Relaxed structures from a DFT study of S at the Σ9 (111)/(-1-15)[1-10] asymmetric tilt grain boundary in fcc Cu

They can include metastable forms and reference structures, such as a clean host or a free molecule. Learned potentials proposed many of the starting structures, and made any amorphous part.

A periodic cell (Cu216S), relaxed in r2SCAN with the first 36 atoms held:
217
Lattice="7.5851 0 0 0 13.1378 0 0 6.1468 25.0538" pbc="T T T"
Cu 1.896 10.55 0.314
Cu 4.425 10.55 0.314
Cu 6.953 10.55 0.314
Cu 0.632 3.901 0.611
Cu 3.16 3.901 0.611
Cu 5.689 3.901 0.611
Cu 0.632 8.397 0.719
Cu 3.16 8.397 0.719
Cu 5.689 8.397 0.719
Cu 0.632 12.744 0.746
Cu 3.16 12.744 0.746
Cu 5.689 12.744 0.746
Cu 1.896 1.789 0.836
Cu 4.425 1.789 0.836
Cu 6.953 1.789 0.836
Cu 1.896 6.117 0.781
Cu 4.425 6.117 0.781
Cu 6.953 6.117 0.781
Cu 0.632 15.671 23.063
Cu 3.16 15.671 23.063
Cu 5.689 15.671 23.063
Cu 1.896 9.427 23.231
Cu 4.425 9.427 23.231
Cu 6.953 9.427 23.231
Cu 0.632 18.055 23.549
Cu 3.16 18.055 23.549
Cu 5.689 18.055 23.549
Cu 0.632 11.553 23.761
Cu 3.16 11.553 23.761
Cu 5.689 11.553 23.761
Cu 0.632 7.413 23.896
Cu 3.16 7.413 23.896
Cu 5.689 7.413 23.896
Cu 1.896 13.727 23.872
Cu 4.425 13.727 23.872
Cu 6.953 13.727 23.872
Cu 0.628 9.9 2.62
Cu 3.156 9.902 2.625
Cu 5.684 9.901 2.624
Cu 1.891 7.676 2.748
Cu 4.421 7.678 2.748
Cu 6.948 7.674 2.749
Cu 1.895 12.024 2.745
Cu 6.949 12.02 2.741
Cu 0.63 1.067 2.827
Cu 3.158 1.072 2.836
Cu 5.684 1.069 2.831
Cu 1.897 3.291 2.77
Cu 4.418 3.293 2.767
Cu 6.95 3.292 2.761
Cu 0.629 5.447 2.776
Cu 5.684 5.448 2.777
Cu 3.156 5.452 2.772
Cu 4.42 12.027 2.752
Cu 1.893 9.157 4.745
Cu 4.422 9.161 4.748
Cu 6.949 9.154 4.743
Cu 0.631 2.554 4.814
Cu 3.16 2.558 4.844
Cu 5.679 2.559 4.815
Cu 1.898 4.756 4.811
Cu 4.405 4.759 4.81
Cu 6.946 4.752 4.809
Cu 0.626 6.951 4.784
Cu 3.155 6.962 4.779
Cu 5.682 6.952 4.785
Cu 0.631 11.305 4.788
Cu 3.157 11.318 4.804
Cu 5.686 11.313 4.799
Cu 1.896 13.49 4.849
Cu 6.949 13.479 4.835
Cu 4.422 13.496 4.865
Cu 6.937 1.812 6.834
Cu 0.648 4.035 6.821
Cu 5.632 4.045 6.814
Cu 1.895 6.25 6.825
Cu 6.943 6.234 6.83
Cu 4.408 6.252 6.827
Cu 0.627 8.419 6.825
Cu 3.158 8.433 6.825
Cu 5.685 8.422 6.824
Cu 1.894 1.828 6.888
Cu 4.418 1.833 6.919
Cu 3.143 4.026 6.878
Cu 1.894 10.585 6.87
Cu 4.421 10.597 6.876
Cu 6.949 10.579 6.863
Cu 0.626 12.745 6.866
Cu 3.153 12.778 6.909
Cu 5.686 12.769 6.9
Cu 6.886 3.392 8.709
Cu 0.646 5.525 8.842
Cu 3.157 5.511 8.858
Cu 5.664 5.528 8.851
Cu 1.902 7.717 8.894
Cu 4.419 7.712 8.894
Cu 6.955 7.704 8.892
Cu 0.63 9.842 8.948
Cu 5.684 9.835 8.944
Cu 1.893 12.042 8.946
Cu 6.939 12.01 8.935
Cu 0.644 14.162 8.854
Cu 1.89 3.273 8.956
Cu 4.367 3.272 8.983
Cu 3.162 9.862 8.953
Cu 4.424 12.057 8.954
Cu 5.649 14.225 8.961
Cu 3.144 14.254 9.016
S 7.247 15.357 10.506
Cu 6.976 4.75 10.839
Cu 1.946 4.789 10.856
Cu 4.431 4.761 10.874
Cu 0.641 6.965 10.91
Cu 3.171 6.986 10.915
Cu 5.697 6.963 10.913
Cu 5.649 11.232 10.972
Cu 0.626 11.283 10.967
Cu 3.138 11.301 10.967
Cu 1.89 9.169 11.115
Cu 4.409 9.157 11.12
Cu 6.953 9.155 11.111
Cu 6.795 13.306 11.118
Cu 1.82 13.546 11.055
Cu 4.32 13.507 11.058
Cu 3.215 15.742 11.419
Cu 5.643 15.987 11.983
Cu 0.855 16.117 12.153
Cu 5.713 5.381 12.845
Cu 0.66 5.407 12.858
Cu 3.175 5.392 12.854
Cu 1.914 7.61 12.995
Cu 4.435 7.593 12.996
Cu 6.967 7.598 12.993
Cu 4.443 11.831 12.974
Cu 6.966 11.779 13.007
Cu 1.906 11.853 12.966
Cu 2.015 14.343 13.371
Cu 4.475 14.32 13.351
Cu 7.027 14.315 13.385
Cu 0.655 9.741 13.485
Cu 5.694 9.729 13.481
Cu 3.174 9.765 13.482
Cu 4.442 3.583 13.991
Cu 1.97 3.631 14.104
Cu 6.977 3.618 14.059
Cu 0.671 12.72 14.835
Cu 3.197 12.708 14.843
Cu 5.716 12.718 14.836
Cu 1.92 6.038 14.867
Cu 4.444 6.013 14.852
Cu 6.97 6.031 14.86
Cu 1.918 8.438 15.294
Cu 4.439 8.425 15.29
Cu 6.972 8.433 15.292
Cu 0.68 15.096 15.417
Cu 3.217 15.084 15.449
Cu 5.725 15.092 15.416
Cu 1.92 10.817 15.741
Cu 4.453 10.808 15.736
Cu 6.978 10.814 15.724
Cu 0.651 4.346 16.129
Cu 3.197 4.332 16.123
Cu 5.706 4.332 16.115
Cu 0.651 6.837 16.828
Cu 3.183 6.832 16.83
Cu 5.703 6.83 16.823
Cu 1.925 13.399 16.826
Cu 4.46 13.397 16.831
Cu 6.984 13.402 16.822
Cu 0.647 9.226 17.334
Cu 3.177 9.224 17.335
Cu 5.705 9.221 17.333
Cu 1.919 15.809 17.473
Cu 4.458 15.806 17.483
Cu 6.978 15.807 17.467
Cu 0.65 11.585 17.893
Cu 3.181 11.585 17.892
Cu 5.713 11.582 17.892
Cu 1.915 5.123 18.112
Cu 4.442 5.122 18.117
Cu 6.966 5.124 18.114
Cu 0.653 14.138 18.85
Cu 3.182 14.139 18.848
Cu 1.91 7.594 18.876
Cu 4.439 7.593 18.877
Cu 6.966 7.59 18.876
Cu 5.714 14.137 18.853
Cu 6.965 9.949 19.416
Cu 1.908 9.952 19.417
Cu 4.436 9.951 19.417
Cu 0.647 16.577 19.48
Cu 3.176 16.578 19.479
Cu 5.709 16.578 19.485
Cu 1.911 12.34 19.939
Cu 4.439 12.34 19.938
Cu 6.968 12.339 19.94
Cu 0.642 5.849 20.109
Cu 3.168 5.853 20.112
Cu 5.696 5.85 20.113
Cu 1.912 14.942 20.886
Cu 4.439 14.942 20.886
Cu 6.969 14.942 20.888
Cu 0.64 8.364 21.016
Cu 3.169 8.364 21.018
Cu 5.697 8.364 21.018
Cu 0.638 10.742 21.455
Cu 3.167 10.743 21.453
Cu 5.695 10.742 21.454
Cu 1.902 17.283 21.533
Cu 4.428 17.283 21.532
Cu 6.959 17.284 21.535
Cu 0.644 13.138 21.893
Cu 3.172 13.138 21.892
Cu 5.7 13.138 21.893
Cu 1.899 6.535 22.072
Cu 4.428 6.535 22.073
Cu 6.957 6.535 22.071

A slab (Cu216S), relaxed in r2SCAN with the first 36 atoms held:
217
Lattice="7.5851 0 0 0 13.1378 0 0 0 36.36" pbc="T T F"
Cu 0.634 2.524 16.839
Cu 3.162 2.524 16.839
Cu 5.69 2.524 16.839
Cu 1.898 9.424 17.022
Cu 4.426 9.424 17.022
Cu 6.955 9.424 17.022
Cu 0.634 4.901 17.358
Cu 3.162 4.901 17.358
Cu 5.69 4.901 17.358
Cu 0.634 11.555 17.568
Cu 3.162 11.555 17.568
Cu 5.69 11.555 17.568
Cu 1.898 0.599 17.704
Cu 4.426 0.599 17.704
Cu 6.955 0.599 17.704
Cu 0.634 7.413 17.713
Cu 3.162 7.413 17.713
Cu 5.69 7.413 17.713
Cu 1.898 3.541 19.184
Cu 4.426 3.541 19.184
Cu 6.955 3.541 19.184
Cu 0.634 10.026 19.457
Cu 3.162 10.026 19.457
Cu 5.69 10.026 19.457
Cu 0.634 1.389 19.61
Cu 3.162 1.389 19.61
Cu 5.69 1.389 19.61
Cu 0.634 5.734 19.612
Cu 3.162 5.734 19.612
Cu 5.69 5.734 19.612
Cu 1.898 12.249 19.642
Cu 4.426 12.249 19.642
Cu 6.955 12.249 19.642
Cu 1.898 7.91 19.709
Cu 4.426 7.91 19.709
Cu 6.955 7.91 19.709
S 0.657 0.26 5.392
Cu 1.952 11.869 6.418
Cu 6.944 11.87 6.42
Cu 0.652 5.745 6.541
Cu 3.18 5.739 6.538
Cu 5.708 5.739 6.538
Cu 4.447 11.869 6.519
Cu 1.914 7.945 6.812
Cu 4.441 7.941 6.819
Cu 6.969 7.945 6.812
Cu 1.944 1.308 6.959
Cu 6.949 1.306 6.958
Cu 4.447 1.235 7.062
Cu 1.917 3.794 7.628
Cu 4.444 3.764 7.606
Cu 6.97 3.793 7.626
Cu 0.655 10.06 7.598
Cu 3.17 10.065 7.591
Cu 5.725 10.065 7.592
Cu 0.653 12.685 8.415
Cu 3.166 12.696 8.389
Cu 5.725 12.694 8.389
Cu 4.444 6.161 8.549
Cu 1.918 6.171 8.552
Cu 6.972 6.171 8.552
Cu 0.652 2.041 8.995
Cu 3.158 2.043 8.986
Cu 5.729 2.043 8.986
Cu 1.919 8.553 9.164
Cu 4.447 8.556 9.163
Cu 6.975 8.553 9.165
Cu 1.916 10.963 9.689
Cu 4.442 10.966 9.7
Cu 6.968 10.963 9.689
Cu 0.649 4.42 9.779
Cu 3.182 4.415 9.778
Cu 5.701 4.416 9.779
Cu 1.915 0.31 10.422
Cu 4.442 0.307 10.42
Cu 6.968 0.311 10.423
Cu 0.65 6.887 10.583
Cu 3.18 6.885 10.58
Cu 5.707 6.885 10.581
Cu 1.909 2.713 11.112
Cu 4.439 2.706 11.095
Cu 6.968 2.713 11.112
Cu 0.648 9.301 11.189
Cu 3.175 9.301 11.189
Cu 5.707 9.3 11.189
Cu 1.91 5.145 11.834
Cu 4.437 5.147 11.838
Cu 6.964 5.143 11.834
Cu 0.642 11.709 11.752
Cu 3.17 11.711 11.753
Cu 5.701 11.71 11.753
Cu 0.643 1.032 12.505
Cu 3.17 1.033 12.505
Cu 5.7 1.033 12.505
Cu 1.909 7.623 12.662
Cu 4.437 7.626 12.657
Cu 6.967 7.622 12.662
Cu 0.641 3.449 13.184
Cu 3.172 3.449 13.182
Cu 5.696 3.45 13.182
Cu 1.905 10.014 13.237
Cu 4.433 10.014 13.236
Cu 6.962 10.014 13.237
Cu 1.901 12.435 13.774
Cu 4.431 12.436 13.773
Cu 6.96 12.435 13.775
Cu 0.64 5.853 13.87
Cu 3.169 5.855 13.873
Cu 5.696 5.856 13.872
Cu 1.904 1.812 14.594
Cu 4.433 1.809 14.59
Cu 6.961 1.811 14.595
Cu 0.64 8.387 14.811
Cu 3.169 8.386 14.812
Cu 5.697 8.386 14.81
Cu 1.902 4.141 15.292
Cu 4.429 4.139 15.296
Cu 6.956 4.14 15.293
Cu 0.633 10.787 15.261
Cu 3.162 10.787 15.259
Cu 5.689 10.787 15.26
Cu 0.638 0.06 15.727
Cu 3.166 0.06 15.726
Cu 5.694 0.059 15.726
Cu 1.899 6.533 15.861
Cu 4.429 6.534 15.861
Cu 6.958 6.533 15.861
Cu 0.639 2.892 21.511
Cu 3.167 2.892 21.511
Cu 5.696 2.893 21.51
Cu 1.903 0.659 21.645
Cu 4.431 0.659 21.645
Cu 6.96 0.659 21.645
Cu 1.903 5.022 21.621
Cu 4.431 5.022 21.62
Cu 6.959 5.023 21.62
Cu 1.904 9.426 21.642
Cu 4.433 9.426 21.643
Cu 6.962 9.427 21.642
Cu 0.639 7.207 21.716
Cu 3.167 7.206 21.716
Cu 5.696 7.207 21.716
Cu 0.639 11.58 21.664
Cu 3.167 11.579 21.662
Cu 5.696 11.579 21.662
Cu 1.911 2.145 23.637
Cu 4.44 2.145 23.637
Cu 6.968 2.145 23.637
Cu 0.645 4.311 23.67
Cu 3.174 4.311 23.671
Cu 5.702 4.311 23.67
Cu 1.909 6.49 23.739
Cu 4.437 6.49 23.738
Cu 6.965 6.49 23.739
Cu 0.646 8.695 23.722
Cu 3.174 8.695 23.722
Cu 5.703 8.695 23.722
Cu 1.91 10.88 23.722
Cu 4.439 10.88 23.722
Cu 6.966 10.88 23.722
Cu 0.647 13.075 23.698
Cu 3.175 13.074 23.698
Cu 5.703 13.074 23.698
Cu 0.645 1.408 25.726
Cu 3.174 1.408 25.727
Cu 5.702 1.408 25.726
Cu 1.909 3.59 25.738
Cu 4.438 3.59 25.738
Cu 6.966 3.59 25.738
Cu 0.645 5.768 25.781
Cu 3.174 5.768 25.782
Cu 5.702 5.768 25.781
Cu 1.909 7.963 25.786
Cu 4.438 7.963 25.785
Cu 6.967 7.963 25.786
Cu 0.645 10.155 25.783
Cu 3.173 10.155 25.783
Cu 5.702 10.155 25.783
Cu 1.909 12.35 25.767
Cu 6.966 12.35 25.767
Cu 4.437 12.35 25.767
Cu 1.919 0.683 27.8
Cu 4.448 0.683 27.8
Cu 6.976 0.683 27.8
Cu 0.654 2.868 27.798
Cu 3.182 2.868 27.799
Cu 5.711 2.868 27.798
Cu 1.919 5.049 27.828
Cu 4.447 5.05 27.828
Cu 6.975 5.05 27.828
Cu 0.655 7.24 27.841
Cu 3.184 7.241 27.84
Cu 5.712 7.24 27.841
Cu 1.918 9.432 27.84
Cu 4.447 9.432 27.84
Cu 6.975 9.432 27.84
Cu 0.654 11.625 27.827
Cu 3.183 11.625 27.827
Cu 5.711 11.625 27.826
Cu 1.923 2.14 29.846
Cu 4.451 2.14 29.846
Cu 6.98 2.14 29.845
Cu 0.658 4.323 29.863
Cu 3.187 4.323 29.864
Cu 5.715 4.323 29.863
Cu 1.923 6.512 29.88
Cu 4.452 6.513 29.88
Cu 6.98 6.512 29.88
Cu 0.658 8.705 29.881
Cu 3.187 8.705 29.883
Cu 5.715 8.705 29.882
Cu 1.923 10.9 29.872
Cu 4.451 10.9 29.872
Cu 6.979 10.9 29.872
Cu 0.659 13.093 29.85
Cu 3.188 13.093 29.851
Cu 5.716 13.093 29.851

A slab (Cu216S), relaxed in r2SCAN with the first 36 atoms held:
217
Lattice="7.5851 0 0 0 13.1378 0 0 0 36.36" pbc="T T F"
Cu 0.634 2.524 16.839
Cu 3.162 2.524 16.839
Cu 5.69 2.524 16.839
Cu 1.898 9.424 17.022
Cu 4.426 9.424 17.022
Cu 6.955 9.424 17.022
Cu 0.634 4.901 17.358
Cu 3.162 4.901 17.358
Cu 5.69 4.901 17.358
Cu 0.634 11.555 17.568
Cu 3.162 11.555 17.568
Cu 5.69 11.555 17.568
Cu 1.898 0.599 17.704
Cu 4.426 0.599 17.704
Cu 6.955 0.599 17.704
Cu 0.634 7.413 17.713
Cu 3.162 7.413 17.713
Cu 5.69 7.413 17.713
Cu 1.898 3.541 19.184
Cu 4.426 3.541 19.184
Cu 6.955 3.541 19.184
Cu 0.634 10.026 19.457
Cu 3.162 10.026 19.457
Cu 5.69 10.026 19.457
Cu 0.634 1.389 19.61
Cu 3.162 1.389 19.61
Cu 5.69 1.389 19.61
Cu 0.634 5.734 19.612
Cu 3.162 5.734 19.612
Cu 5.69 5.734 19.612
Cu 1.898 12.249 19.642
Cu 4.426 12.249 19.642
Cu 6.955 12.249 19.642
Cu 1.898 7.91 19.709
Cu 4.426 7.91 19.709
Cu 6.955 7.91 19.709
S 0.653 2.787 5.949
Cu 0.65 5.775 6.496
Cu 3.196 5.787 6.527
Cu 5.692 5.787 6.527
Cu 1.916 11.86 6.508
Cu 4.446 11.903 6.513
Cu 6.976 11.859 6.507
Cu 1.91 7.947 6.806
Cu 6.972 7.947 6.808
Cu 4.44 7.967 6.805
Cu 1.947 1.222 6.955
Cu 6.945 1.222 6.956
Cu 4.446 1.25 7.069
Cu 1.951 3.792 7.568
Cu 4.443 3.797 7.641
Cu 6.935 3.79 7.568
Cu 0.654 10.043 7.596
Cu 5.707 10.048 7.589
Cu 3.186 10.05 7.591
Cu 0.652 12.701 8.397
Cu 3.163 12.72 8.391
Cu 5.728 12.72 8.391
Cu 1.912 6.165 8.54
Cu 6.976 6.164 8.539
Cu 4.444 6.173 8.55
Cu 0.65 2.017 9.046
Cu 3.172 2.042 9.017
Cu 5.714 2.042 9.017
Cu 1.921 8.552 9.165
Cu 4.448 8.554 9.164
Cu 6.972 8.553 9.166
Cu 1.914 10.96 9.696
Cu 4.442 10.978 9.681
Cu 6.97 10.961 9.698
Cu 0.649 4.406 9.758
Cu 3.16 4.411 9.755
Cu 5.722 4.411 9.755
Cu 1.914 0.301 10.43
Cu 4.441 0.3 10.435
Cu 6.968 0.301 10.431
Cu 0.65 6.885 10.575
Cu 3.179 6.883 10.577
Cu 5.706 6.883 10.578
Cu 1.911 2.715 11.115
Cu 4.438 2.714 11.116
Cu 6.965 2.715 11.116
Cu 0.648 9.297 11.191
Cu 3.179 9.299 11.188
Cu 5.702 9.299 11.188
Cu 1.904 5.147 11.831
Cu 4.436 5.139 11.814
Cu 6.968 5.146 11.83
Cu 0.643 11.706 11.757
Cu 3.17 11.707 11.756
Cu 5.7 11.706 11.756
Cu 0.643 1.031 12.513
Cu 3.17 1.034 12.509
Cu 5.7 1.034 12.509
Cu 1.911 7.621 12.657
Cu 4.437 7.623 12.663
Cu 6.964 7.62 12.656
Cu 0.641 3.451 13.184
Cu 3.168 3.453 13.184
Cu 5.699 3.453 13.185
Cu 1.906 10.012 13.237
Cu 4.433 10.017 13.234
Cu 6.961 10.01 13.237
Cu 1.902 12.433 13.777
Cu 4.431 12.436 13.775
Cu 6.959 12.433 13.778
Cu 0.639 5.857 13.872
Cu 3.17 5.852 13.866
Cu 5.694 5.853 13.866
Cu 1.904 1.812 14.598
Cu 4.433 1.812 14.593
Cu 6.961 1.812 14.598
Cu 0.64 8.383 14.809
Cu 3.168 8.385 14.807
Cu 5.696 8.387 14.807
Cu 1.9 4.143 15.294
Cu 4.43 4.141 15.291
Cu 6.959 4.142 15.295
Cu 0.633 10.785 15.259
Cu 3.162 10.785 15.261
Cu 5.688 10.787 15.26
Cu 0.638 0.059 15.728
Cu 3.167 0.059 15.727
Cu 5.694 0.06 15.727
Cu 1.902 6.535 15.859
Cu 4.428 6.534 15.86
Cu 6.954 6.534 15.86
Cu 0.64 2.891 21.511
Cu 3.168 2.891 21.511
Cu 5.697 2.891 21.512
Cu 1.905 0.657 21.645
Cu 4.433 0.657 21.645
Cu 6.96 0.657 21.645
Cu 1.904 5.021 21.62
Cu 4.432 5.021 21.62
Cu 6.96 5.021 21.62
Cu 1.905 9.425 21.643
Cu 4.433 9.424 21.642
Cu 6.961 9.425 21.643
Cu 0.639 7.205 21.715
Cu 3.167 7.205 21.716
Cu 5.696 7.205 21.716
Cu 0.64 11.578 21.663
Cu 3.168 11.578 21.662
Cu 5.697 11.578 21.662
Cu 1.913 2.143 23.638
Cu 4.441 2.142 23.637
Cu 6.97 2.143 23.637
Cu 0.647 4.309 23.67
Cu 3.176 4.309 23.671
Cu 5.704 4.309 23.671
Cu 1.91 6.487 23.738
Cu 4.439 6.487 23.739
Cu 6.967 6.487 23.738
Cu 0.648 8.692 23.722
Cu 3.176 8.692 23.722
Cu 5.704 8.692 23.722
Cu 1.911 10.877 23.722
Cu 4.439 10.877 23.721
Cu 6.968 10.877 23.722
Cu 0.647 13.072 23.697
Cu 3.176 13.072 23.698
Cu 5.704 13.072 23.698
Cu 0.647 1.405 25.727
Cu 3.176 1.405 25.727
Cu 5.704 1.405 25.727
Cu 1.911 3.586 25.738
Cu 4.439 3.586 25.738
Cu 6.968 3.586 25.738
Cu 0.647 5.765 25.782
Cu 3.175 5.765 25.781
Cu 5.704 5.765 25.781
Cu 1.912 7.96 25.786
Cu 4.44 7.96 25.786
Cu 6.968 7.96 25.785
Cu 0.647 10.152 25.783
Cu 3.176 10.152 25.783
Cu 5.703 10.152 25.783
Cu 1.911 12.347 25.767
Cu 4.439 12.346 25.767
Cu 6.968 12.347 25.767
Cu 1.922 0.679 27.8
Cu 4.45 0.679 27.8
Cu 6.978 0.679 27.8
Cu 0.656 2.864 27.799
Cu 3.184 2.864 27.799
Cu 5.713 2.864 27.798
Cu 1.92 5.046 27.828
Cu 4.449 5.046 27.827
Cu 6.977 5.046 27.828
Cu 0.657 7.237 27.84
Cu 3.185 7.236 27.841
Cu 5.714 7.237 27.841
Cu 1.92 9.428 27.839
Cu 4.449 9.428 27.84
Cu 6.977 9.428 27.839
Cu 0.657 11.621 27.826
Cu 3.185 11.621 27.826
Cu 5.713 11.621 27.826
Cu 1.925 2.136 29.845
Cu 4.453 2.136 29.845
Cu 6.982 2.136 29.845
Cu 0.66 4.319 29.863
Cu 3.188 4.319 29.863
Cu 5.717 4.319 29.862
Cu 1.925 6.508 29.879
Cu 4.454 6.508 29.879
Cu 6.982 6.508 29.879
Cu 0.661 8.701 29.881
Cu 3.189 8.701 29.882
Cu 5.717 8.701 29.882
Cu 1.925 10.896 29.871
Cu 4.453 10.896 29.872
Cu 6.982 10.896 29.871
Cu 0.661 13.089 29.85
Cu 3.19 13.089 29.85
Cu 5.718 13.089 29.851

A slab (Cu216S), relaxed in r2SCAN with the first 36 atoms held:
217
Lattice="7.5851 0 0 0 13.1378 0 0 0 36.36" pbc="T T F"
Cu 0.634 2.524 16.839
Cu 3.162 2.524 16.839
Cu 5.69 2.524 16.839
Cu 1.898 9.424 17.022
Cu 4.426 9.424 17.022
Cu 6.955 9.424 17.022
Cu 0.634 4.901 17.358
Cu 3.162 4.901 17.358
Cu 5.69 4.901 17.358
Cu 0.634 11.555 17.568
Cu 3.162 11.555 17.568
Cu 5.69 11.555 17.568
Cu 1.898 0.599 17.704
Cu 4.426 0.599 17.704
Cu 6.955 0.599 17.704
Cu 0.634 7.413 17.713
Cu 3.162 7.413 17.713
Cu 5.69 7.413 17.713
Cu 1.898 3.541 19.184
Cu 4.426 3.541 19.184
Cu 6.955 3.541 19.184
Cu 0.634 10.026 19.457
Cu 3.162 10.026 19.457
Cu 5.69 10.026 19.457
Cu 0.634 1.389 19.61
Cu 3.162 1.389 19.61
Cu 5.69 1.389 19.61
Cu 0.634 5.734 19.612
Cu 3.162 5.734 19.612
Cu 5.69 5.734 19.612
Cu 1.898 12.249 19.642
Cu 4.426 12.249 19.642
Cu 6.955 12.249 19.642
Cu 1.898 7.91 19.709
Cu 4.426 7.91 19.709
Cu 6.955 7.91 19.709
S 6.987 9.881 5.666
Cu 6.974 11.999 6.416
Cu 0.654 5.685 6.54
Cu 3.178 5.688 6.541
Cu 5.7 5.687 6.539
Cu 1.942 11.947 6.484
Cu 4.421 11.948 6.486
Cu 6.968 7.874 6.704
Cu 1.936 7.894 6.813
Cu 4.412 7.894 6.814
Cu 1.914 1.259 7.05
Cu 4.45 1.257 7.052
Cu 6.974 1.257 7.051
Cu 1.913 3.754 7.624
Cu 4.44 3.753 7.623
Cu 6.969 3.755 7.624
Cu 0.709 10.068 7.566
Cu 3.182 10.068 7.609
Cu 5.655 10.067 7.561
Cu 0.644 12.714 8.396
Cu 3.18 12.697 8.403
Cu 5.717 12.714 8.396
Cu 1.911 6.159 8.546
Cu 4.446 6.159 8.547
Cu 6.971 6.183 8.522
Cu 3.178 2.04 9.025
Cu 0.652 2.053 9.029
Cu 5.705 2.053 9.03
Cu 6.976 8.551 9.135
Cu 1.917 8.55 9.157
Cu 4.451 8.551 9.157
Cu 1.897 10.958 9.677
Cu 4.46 10.959 9.676
Cu 6.971 10.963 9.677
Cu 0.642 4.422 9.778
Cu 3.176 4.419 9.776
Cu 5.709 4.422 9.78
Cu 1.913 0.302 10.433
Cu 4.439 0.302 10.433
Cu 6.969 0.308 10.442
Cu 0.647 6.884 10.568
Cu 3.178 6.886 10.577
Cu 5.709 6.884 10.569
Cu 1.91 2.716 11.121
Cu 4.435 2.716 11.121
Cu 6.966 2.714 11.124
Cu 0.644 9.297 11.176
Cu 3.176 9.297 11.189
Cu 5.708 9.297 11.178
Cu 3.17 11.7 11.737
Cu 1.906 5.148 11.836
Cu 4.436 5.148 11.836
Cu 6.964 5.148 11.836
Cu 0.639 11.705 11.755
Cu 5.702 11.705 11.755
Cu 0.646 1.032 12.512
Cu 3.17 1.034 12.517
Cu 5.694 1.031 12.512
Cu 1.905 7.622 12.651
Cu 4.441 7.622 12.652
Cu 6.966 7.621 12.652
Cu 0.641 3.453 13.189
Cu 3.169 3.455 13.19
Cu 5.696 3.453 13.19
Cu 1.901 10.011 13.231
Cu 4.436 10.011 13.231
Cu 6.961 10.01 13.23
Cu 1.904 12.429 13.77
Cu 4.428 12.429 13.77
Cu 6.958 12.435 13.777
Cu 0.639 5.857 13.874
Cu 3.168 5.862 13.869
Cu 5.697 5.857 13.874
Cu 1.903 1.812 14.599
Cu 4.431 1.813 14.598
Cu 6.96 1.81 14.596
Cu 0.639 8.385 14.809
Cu 3.169 8.384 14.8
Cu 5.698 8.384 14.807
Cu 1.901 4.143 15.296
Cu 4.429 4.144 15.295
Cu 6.958 4.141 15.296
Cu 0.631 10.785 15.258
Cu 3.161 10.783 15.256
Cu 5.691 10.784 15.259
Cu 0.639 0.057 15.725
Cu 3.165 0.057 15.724
Cu 5.692 0.057 15.726
Cu 1.901 6.535 15.862
Cu 4.428 6.536 15.862
Cu 6.957 6.535 15.864
Cu 0.64 2.893 21.51
Cu 3.168 2.893 21.51
Cu 5.696 2.894 21.51
Cu 1.903 0.66 21.646
Cu 4.432 0.66 21.645
Cu 6.96 0.66 21.645
Cu 1.903 5.023 21.62
Cu 4.432 5.023 21.62
Cu 6.96 5.023 21.621
Cu 1.905 9.427 21.642
Cu 4.433 9.427 21.642
Cu 6.962 9.427 21.641
Cu 0.639 7.207 21.716
Cu 3.168 7.207 21.715
Cu 5.696 7.208 21.716
Cu 0.639 11.581 21.663
Cu 3.168 11.581 21.662
Cu 5.696 11.581 21.663
Cu 1.912 2.147 23.637
Cu 4.44 2.147 23.637
Cu 6.969 2.147 23.637
Cu 0.646 4.313 23.671
Cu 3.175 4.313 23.67
Cu 5.703 4.313 23.671
Cu 1.91 6.491 23.738
Cu 4.438 6.491 23.738
Cu 6.966 6.492 23.738
Cu 0.647 8.697 23.722
Cu 3.176 8.696 23.722
Cu 5.704 8.697 23.721
Cu 1.911 10.881 23.722
Cu 4.439 10.881 23.722
Cu 6.968 10.881 23.722
Cu 0.647 13.076 23.698
Cu 3.175 13.076 23.698
Cu 5.704 13.076 23.698
Cu 0.647 1.41 25.726
Cu 3.175 1.41 25.727
Cu 5.703 1.41 25.726
Cu 1.911 3.591 25.738
Cu 4.439 3.591 25.738
Cu 6.967 3.592 25.738
Cu 0.646 5.77 25.781
Cu 3.175 5.77 25.781
Cu 5.704 5.77 25.781
Cu 1.911 7.965 25.785
Cu 4.44 7.965 25.786
Cu 6.968 7.965 25.786
Cu 0.646 10.157 25.783
Cu 3.174 10.157 25.783
Cu 5.703 10.157 25.783
Cu 1.91 12.352 25.767
Cu 4.439 12.352 25.767
Cu 6.967 12.352 25.768
Cu 1.92 0.685 27.801
Cu 4.449 0.685 27.8
Cu 6.977 0.685 27.8
Cu 0.655 2.87 27.798
Cu 3.184 2.87 27.799
Cu 5.712 2.869 27.798
Cu 1.92 5.052 27.828
Cu 4.448 5.052 27.828
Cu 6.977 5.051 27.828
Cu 0.656 7.242 27.84
Cu 3.185 7.243 27.84
Cu 5.713 7.242 27.84
Cu 1.92 9.434 27.84
Cu 4.448 9.434 27.84
Cu 6.976 9.434 27.84
Cu 0.656 11.627 27.827
Cu 3.184 11.627 27.826
Cu 5.712 11.627 27.827
Cu 1.924 2.142 29.846
Cu 4.453 2.142 29.846
Cu 6.981 2.142 29.846
Cu 0.66 4.325 29.863
Cu 3.188 4.325 29.864
Cu 5.716 4.325 29.863
Cu 1.925 6.514 29.88
Cu 4.453 6.514 29.88
Cu 6.981 6.514 29.879
Cu 0.66 8.707 29.882
Cu 3.188 8.707 29.883
Cu 5.716 8.707 29.882
Cu 1.924 10.902 29.873
Cu 4.452 10.902 29.872
Cu 6.981 10.902 29.873
Cu 0.661 13.095 29.852
Cu 3.189 13.095 29.851
Cu 5.717 13.095 29.851
